Relaxed structures: CaWO4

In CaWO4, one W atom in 6 was replaced by V, Nb or Ta. All runs used one cell of 36 atoms, in which the atoms and the lattice relaxed.

CaWO4 (I41/amd), relaxed in HSE06:
{"group": "I4_1/amd", "origin": 2, "cell": {"a": 7.387, "c": 6.683}, "sites": [["Ca", "4b", 0, 0.25, 0.375], ["O", "16h", 0, 0.061, 0.7122], ["W", "4a", 0, 0.25, 0.875]]}

CaWO4 (I41/amd), relaxed in PBEsol:
{"group": "I4_1/amd", "origin": 2, "cell": {"a": 7.351, "c": 6.609}, "sites": [["Ca", "4a", 0, 0.25, 0.875], ["O", "16h", 0, 0.0592, 0.2091], ["W", "4b", 0, 0.25, 0.375]]}

CaWO4 (I41/amd), relaxed in r2SCAN:
{"group": "I4_1/amd", "origin": 2, "cell": {"a": 7.367, "c": 6.646}, "sites": [["Ca", "4a", 0, 0.25, 0.875], ["O", "16h", 0, 0.06, 0.2103], ["W", "4b", 0, 0.25, 0.375]]}

CaWO4 (I41/amd), relaxed in CAM-B3LYP:
{"group": "I4_1/amd", "origin": 2, "cell": {"a": 7.377, "c": 6.694}, "sites": [["Ca", "4a", 0, 0.25, 0.875], ["O", "16h", 0, 0.0609, 0.2123], ["W", "4b", 0, 0.25, 0.375]]}

V substituting for W in CaWO4 (I41/amd), 1 in 6, spin-polarized, relaxed in HSE06:
{"group": "I-4m2", "cell": {"a": 7.381, "c": 19.91}, "sites": [["Ca", "2b", 0, 0, 0.5], ["Ca", "2d", 0, 0.5, 0.75], ["Ca", "4e", 0, 0, 0.1639], ["Ca", "4f", 0, 0.5, 0.0827], ["O", "8i", 0, 0.1828, 0.0517], ["O", "8i", 0, 0.1892, 0.7216], ["O", "8i", 0, 0.1893, 0.3875], ["O", "8i", 0, 0.3111, 0.5278], ["O", "8i", 0, 0.3113, 0.1951], ["O", "8i", 0, 0.3114, 0.8626], ["V", "2a", 0, 0, 0], ["W", "2c", 0, 0.5, 0.25], ["W", "4e", 0, 0, 0.3328], ["W", "4f", 0, 0.5, 0.5826]]}

V substituting for W in CaWO4 (I41/amd), 1 in 6, spin-polarized, relaxed in PBEsol:
{"group": "I-4m2", "cell": {"a": 7.341, "c": 19.702}, "sites": [["Ca", "2b", 0, 0, 0.5], ["Ca", "2d", 0, 0.5, 0.75], ["Ca", "4e", 0, 0, 0.1627], ["Ca", "4f", 0, 0.5, 0.0827], ["O", "8i", 0, 0.1851, 0.0526], ["O", "8i", 0, 0.191, 0.3886], ["O", "8i", 0, 0.1917, 0.7223], ["O", "8i", 0, 0.3091, 0.1942], ["O", "8i", 0, 0.3092, 0.5268], ["O", "8i", 0, 0.3096, 0.8617], ["V", "2a", 0, 0, 0], ["W", "2c", 0, 0.5, 0.25], ["W", "4e", 0, 0, 0.3328], ["W", "4f", 0, 0.5, 0.5824]]}

V substituting for W in CaWO4 (I41/amd), 1 in 6, spin-polarized, relaxed in r2SCAN:
{"group": "I-4m2", "cell": {"a": 7.358, "c": 19.817}, "sites": [["Ca", "2b", 0, 0, 0.5], ["Ca", "2d", 0, 0.5, 0.75], ["Ca", "4e", 0, 0, 0.1635], ["Ca", "4f", 0, 0.5, 0.0827], ["O", "8i", 0, 0.1846, 0.0523], ["O", "8i", 0, 0.1903, 0.3881], ["O", "8i", 0, 0.1905, 0.7221], ["O", "8i", 0, 0.3099, 0.1946], ["O", "8i", 0, 0.31, 0.5273], ["O", "8i", 0, 0.3103, 0.8621], ["V", "2a", 0, 0, 0], ["W", "2c", 0, 0.5, 0.25], ["W", "4e", 0, 0, 0.3328], ["W", "4f", 0, 0.5, 0.5825]]}

V substituting for W in CaWO4 (I41/amd), 1 in 6, spin-polarized, relaxed in CAM-B3LYP:
{"group": "I-4m2", "cell": {"a": 7.37, "c": 19.944}, "sites": [["Ca", "2b", 0, 0, 0.5], ["Ca", "2d", 0, 0.5, 0.75], ["Ca", "4e", 0, 0, 0.1639], ["Ca", "4f", 0, 0.5, 0.0826], ["O", "8i", 0, 0.1824, 0.0516], ["O", "8i", 0, 0.1894, 0.7214], ["O", "8i", 0, 0.1895, 0.3875], ["O", "8i", 0, 0.311, 0.5279], ["O", "8i", 0, 0.3111, 0.1952], ["O", "8i", 0, 0.3113, 0.8626], ["V", "2a", 0, 0, 0], ["W", "2c", 0, 0.5, 0.25], ["W", "4e", 0, 0, 0.3329], ["W", "4f", 0, 0.5, 0.5826]]}

Nb substituting for W in CaWO4 (I41/amd), 1 in 6, spin-polarized, relaxed in HSE06:
{"group": "I-4m2", "cell": {"a": 7.402, "c": 20.12}, "sites": [["Ca", "2b", 0, 0, 0.5], ["Ca", "2d", 0, 0.5, 0.75], ["Ca", "4e", 0, 0, 0.1665], ["Ca", "4f", 0, 0.5, 0.0852], ["Nb", "2a", 0, 0, 0], ["O", "8i", 0, 0.1884, 0.3871], ["O", "8i", 0, 0.1891, 0.721], ["O", "8i", 0, 0.1933, 0.0571], ["O", "8i", 0, 0.3109, 0.8634], ["O", "8i", 0, 0.311, 0.5287], ["O", "8i", 0, 0.3111, 0.1961], ["W", "2c", 0, 0.5, 0.25], ["W", "4e", 0, 0, 0.333], ["W", "4f", 0, 0.5, 0.5826]]}

Nb substituting for W in CaWO4 (I41/amd), 1 in 6, spin-polarized, relaxed in PBEsol:
{"group": "I-4m2", "cell": {"a": 7.362, "c": 19.901}, "sites": [["Ca", "2b", 0, 0, 0.5], ["Ca", "2d", 0, 0.5, 0.75], ["Ca", "4e", 0, 0, 0.1651], ["Ca", "4f", 0, 0.5, 0.085], ["Nb", "2a", 0, 0, 0], ["O", "8i", 0, 0.1899, 0.3883], ["O", "8i", 0, 0.1916, 0.7217], ["O", "8i", 0, 0.1948, 0.0582], ["O", "8i", 0, 0.3088, 0.1953], ["O", "8i", 0, 0.3089, 0.5277], ["O", "8i", 0, 0.3093, 0.8625], ["W", "2c", 0, 0.5, 0.25], ["W", "4e", 0, 0, 0.333], ["W", "4f", 0, 0.5, 0.5824]]}

Nb substituting for W in CaWO4 (I41/amd), 1 in 6, spin-polarized, relaxed in r2SCAN:
{"group": "I-4m2", "cell": {"a": 7.381, "c": 20.014}, "sites": [["Ca", "2b", 0, 0, 0.5], ["Ca", "2d", 0, 0.5, 0.75], ["Ca", "4e", 0, 0, 0.1659], ["Ca", "4f", 0, 0.5, 0.0851], ["Nb", "2a", 0, 0, 0], ["O", "8i", 0, 0.1892, 0.3878], ["O", "8i", 0, 0.1904, 0.7215], ["O", "8i", 0, 0.1945, 0.058], ["O", "8i", 0, 0.3097, 0.1957], ["O", "8i", 0, 0.3099, 0.528], ["O", "8i", 0, 0.31, 0.8629], ["W", "2c", 0, 0.5, 0.25], ["W", "4e", 0, 0, 0.333], ["W", "4f", 0, 0.5, 0.5825]]}

Nb substituting for W in CaWO4 (I41/amd), 1 in 6, spin-polarized, relaxed in CAM-B3LYP:
{"group": "I-4m2", "cell": {"a": 7.393, "c": 20.154}, "sites": [["Ca", "2b", 0, 0, 0.5], ["Ca", "2d", 0, 0.5, 0.75], ["Ca", "4e", 0, 0, 0.1667], ["Ca", "4f", 0, 0.5, 0.0852], ["Nb", "2a", 0, 0, 0], ["O", "8i", 0, 0.1886, 0.3871], ["O", "8i", 0, 0.1891, 0.7209], ["O", "8i", 0, 0.1931, 0.0572], ["O", "8i", 0, 0.3109, 0.8633], ["O", "8i", 0, 0.3109, 0.5288], ["O", "8i", 0, 0.311, 0.1962], ["W", "2c", 0, 0.5, 0.25], ["W", "4e", 0, 0, 0.333], ["W", "4f", 0, 0.5, 0.5827]]}

Ta substituting for W in CaWO4 (I41/amd), 1 in 6, spin-polarized, relaxed in HSE06:
{"group": "I-4m2", "cell": {"a": 7.403, "c": 20.136}, "sites": [["Ca", "2b", 0, 0, 0.5], ["Ca", "2d", 0, 0.5, 0.75], ["Ca", "4e", 0, 0, 0.1668], ["Ca", "4f", 0, 0.5, 0.0852], ["O", "8i", 0, 0.1883, 0.3872], ["O", "8i", 0, 0.189, 0.7209], ["O", "8i", 0, 0.1943, 0.0571], ["O", "8i", 0, 0.3109, 0.8634], ["O", "8i", 0, 0.311, 0.5289], ["O", "8i", 0, 0.311, 0.1962], ["Ta", "2a", 0, 0, 0], ["W", "2c", 0, 0.5, 0.25], ["W", "4e", 0, 0, 0.333], ["W", "4f", 0, 0.5, 0.5827]]}

Ta substituting for W in CaWO4 (I41/amd), 1 in 6, spin-polarized, relaxed in PBEsol:
{"group": "I-4m2", "cell": {"a": 7.363, "c": 19.91}, "sites": [["Ca", "2b", 0, 0, 0.5], ["Ca", "2d", 0, 0.5, 0.75], ["Ca", "4e", 0, 0, 0.1655], ["Ca", "4f", 0, 0.5, 0.0851], ["O", "8i", 0, 0.1899, 0.3883], ["O", "8i", 0, 0.1915, 0.7217], ["O", "8i", 0, 0.1957, 0.0581], ["O", "8i", 0, 0.3088, 0.1954], ["O", "8i", 0, 0.3089, 0.5278], ["O", "8i", 0, 0.3093, 0.8624], ["Ta", "2a", 0, 0, 0], ["W", "2c", 0, 0.5, 0.25], ["W", "4e", 0, 0, 0.333], ["W", "4f", 0, 0.5, 0.5825]]}

Ta substituting for W in CaWO4 (I41/amd), 1 in 6, spin-polarized, relaxed in r2SCAN:
{"group": "I-4m2", "cell": {"a": 7.381, "c": 20.019}, "sites": [["Ca", "2b", 0, 0, 0.5], ["Ca", "2d", 0, 0.5, 0.75], ["Ca", "4e", 0, 0, 0.1662], ["Ca", "4f", 0, 0.5, 0.0851], ["O", "8i", 0, 0.1892, 0.3878], ["O", "8i", 0, 0.1903, 0.7215], ["O", "8i", 0, 0.1951, 0.0577], ["O", "8i", 0, 0.3097, 0.1957], ["O", "8i", 0, 0.3098, 0.5281], ["O", "8i", 0, 0.31, 0.8628], ["Ta", "2a", 0, 0, 0], ["W", "2c", 0, 0.5, 0.25], ["W", "4e", 0, 0, 0.333], ["W", "4f", 0, 0.5, 0.5825]]}

Ta substituting for W in CaWO4 (I41/amd), 1 in 6, spin-polarized, relaxed in CAM-B3LYP:
{"group": "I-4m2", "cell": {"a": 7.395, "c": 20.167}, "sites": [["Ca", "2b", 0, 0, 0.5], ["Ca", "2d", 0, 0.5, 0.75], ["Ca", "4e", 0, 0, 0.167], ["Ca", "4f", 0, 0.5, 0.0852], ["O", "8i", 0, 0.1885, 0.3871], ["O", "8i", 0, 0.1891, 0.7209], ["O", "8i", 0, 0.1942, 0.0571], ["O", "8i", 0, 0.3108, 0.8633], ["O", "8i", 0, 0.3109, 0.529], ["O", "8i", 0, 0.3109, 0.1962], ["Ta", "2a", 0, 0, 0], ["W", "2c", 0, 0.5, 0.25], ["W", "4e", 0, 0, 0.3331], ["W", "4f", 0, 0.5, 0.5828]]}
